Relaxed structures from a DFT study of Ge at the (10-11)[1-210] symmetric tilt grain boundary in hcp Ru

They can include metastable forms and reference structures, such as a clean host or a free molecule. Learned potentials proposed many of the starting structures, and made any amorphous part.

A slab (GeRu139), relaxed in r2SCAN with the first 20 atoms held:
140
Lattice="6.7603 -4.8633 0 6.7603 4.8633 0 0 0 39.89" pbc="T T F"
Ru 7.432 -4.081 17.035
Ru 3.376 0.782 17.035
Ru 6.08 0.782 17.035
Ru 8.784 0.782 17.035
Ru 11.488 0.782 17.035
Ru 6.08 -2.662 18.92
Ru 8.784 -2.662 18.92
Ru 2.024 -0.418 18.92
Ru 4.728 -0.418 18.92
Ru 7.432 -0.418 18.92
Ru 10.136 -0.418 18.92
Ru 12.84 -0.418 18.92
Ru 4.728 2.201 18.92
Ru 7.432 2.201 18.92
Ru 10.136 2.201 18.92
Ru 7.432 -4.086 20.806
Ru 3.376 0.777 20.806
Ru 6.08 0.777 20.806
Ru 8.784 0.777 20.806
Ru 11.488 0.777 20.806
Ru 2.024 -0.716 6.504
Ru 4.728 -0.716 6.504
Ru 7.432 -0.716 6.504
Ru 10.136 -0.716 6.504
Ru 6.08 4.147 6.504
Ru 4.727 -3.374 6.784
Ru 7.431 -3.374 6.784
Ru 3.375 1.49 6.784
Ru 6.079 1.49 6.784
Ru 8.783 1.49 6.784
Ru 3.375 -1.839 8.44
Ru 6.079 -1.839 8.44
Ru 8.783 -1.839 8.44
Ru 4.727 3.024 8.44
Ru 7.431 3.024 8.44
Ru 2.022 0.398 8.765
Ru 4.726 0.398 8.765
Ru 7.43 0.398 8.765
Ru 10.134 0.398 8.765
Ru 12.838 0.398 8.765
Ru 4.727 -2.983 10.515
Ru 7.431 -2.983 10.515
Ru 3.375 1.88 10.515
Ru 6.079 1.88 10.515
Ru 8.783 1.88 10.515
Ru 3.376 -0.74 10.854
Ru 6.08 -0.74 10.854
Ru 8.784 -0.74 10.854
Ru 11.488 -0.74 10.854
Ru 7.432 4.124 10.854
Ru 6.08 -4.107 12.553
Ru 2.024 0.756 12.553
Ru 4.728 0.756 12.553
Ru 7.432 0.756 12.553
Ru 10.136 0.756 12.553
Ru 4.728 -1.864 12.904
Ru 7.432 -1.864 12.904
Ru 10.136 -1.864 12.904
Ru 6.08 2.999 12.904
Ru 8.784 2.999 12.904
Ru 0.672 -0.38 14.626
Ru 3.376 -0.38 14.626
Ru 6.08 -0.379 14.626
Ru 8.784 -0.38 14.626
Ru 11.488 -0.38 14.626
Ru 6.08 -2.996 14.942
Ru 8.784 -2.996 14.942
Ru 4.728 1.867 14.942
Ru 7.432 1.867 14.942
Ru 10.136 1.867 14.942
Ru 4.727 -1.507 16.642
Ru 7.432 -1.507 16.642
Ru 10.136 -1.507 16.642
Ru 6.08 3.356 16.642
Ru 8.784 3.356 16.642
Ru 4.728 -1.508 21.198
Ru 7.431 -1.508 21.198
Ru 10.136 -1.509 21.198
Ru 6.079 3.354 21.198
Ru 8.783 3.355 21.198
Ru 6.08 -2.998 22.899
Ru 8.785 -2.999 22.896
Ru 4.728 1.864 22.896
Ru 7.432 1.864 22.896
Ru 10.136 1.865 22.896
Ru 0.671 -0.382 23.217
Ru 3.375 -0.382 23.217
Ru 6.08 -0.381 23.217
Ru 8.784 -0.382 23.217
Ru 11.488 -0.382 23.218
Ru 4.728 -1.869 24.936
Ru 7.431 -1.869 24.936
Ru 10.137 -1.868 24.938
Ru 6.079 2.996 24.939
Ru 8.782 2.996 24.938
Ru 6.079 -4.113 25.283
Ru 2.023 0.752 25.283
Ru 4.727 0.752 25.284
Ru 7.432 0.752 25.284
Ru 10.135 0.752 25.283
Ru 3.375 -0.74 26.991
Ru 6.079 -0.743 26.997
Ru 8.784 -0.74 26.991
Ru 11.484 -0.741 26.986
Ru 7.435 4.123 26.986
Ru 4.725 -2.982 27.331
Ru 7.433 -2.983 27.331
Ru 3.375 1.876 27.334
Ru 6.079 1.875 27.336
Ru 8.783 1.876 27.334
Ru 4.726 0.381 29.035
Ru 7.432 0.381 29.035
Ru 12.839 0.379 29.034
Ru 2.016 0.395 29.052
Ru 10.142 0.395 29.052
Ru 3.372 -1.855 29.381
Ru 6.079 -1.862 29.376
Ru 8.785 -1.855 29.382
Ru 4.727 2.998 29.379
Ru 7.43 2.998 29.379
Ru 4.739 -3.355 31.086
Ru 7.418 -3.355 31.086
Ru 3.363 1.531 31.13
Ru 6.078 1.51 31.129
Ru 8.795 1.532 31.13
Ru 4.728 -0.699 31.434
Ru 7.428 -0.699 31.433
Ru 6.078 4.128 31.43
Ru 2.016 -0.721 31.462
Ru 10.14 -0.721 31.462
Ru 3.378 -2.263 33.123
Ru 8.778 -2.265 33.123
Ru 4.704 2.607 33.117
Ru 7.453 2.605 33.117
Ge 6.077 -2.204 33.277
Ru 0.614 0.378 33.399
Ru 3.357 0.414 33.387
Ru 6.079 0.426 33.398
Ru 8.8 0.415 33.387
Ru 11.543 0.377 33.398
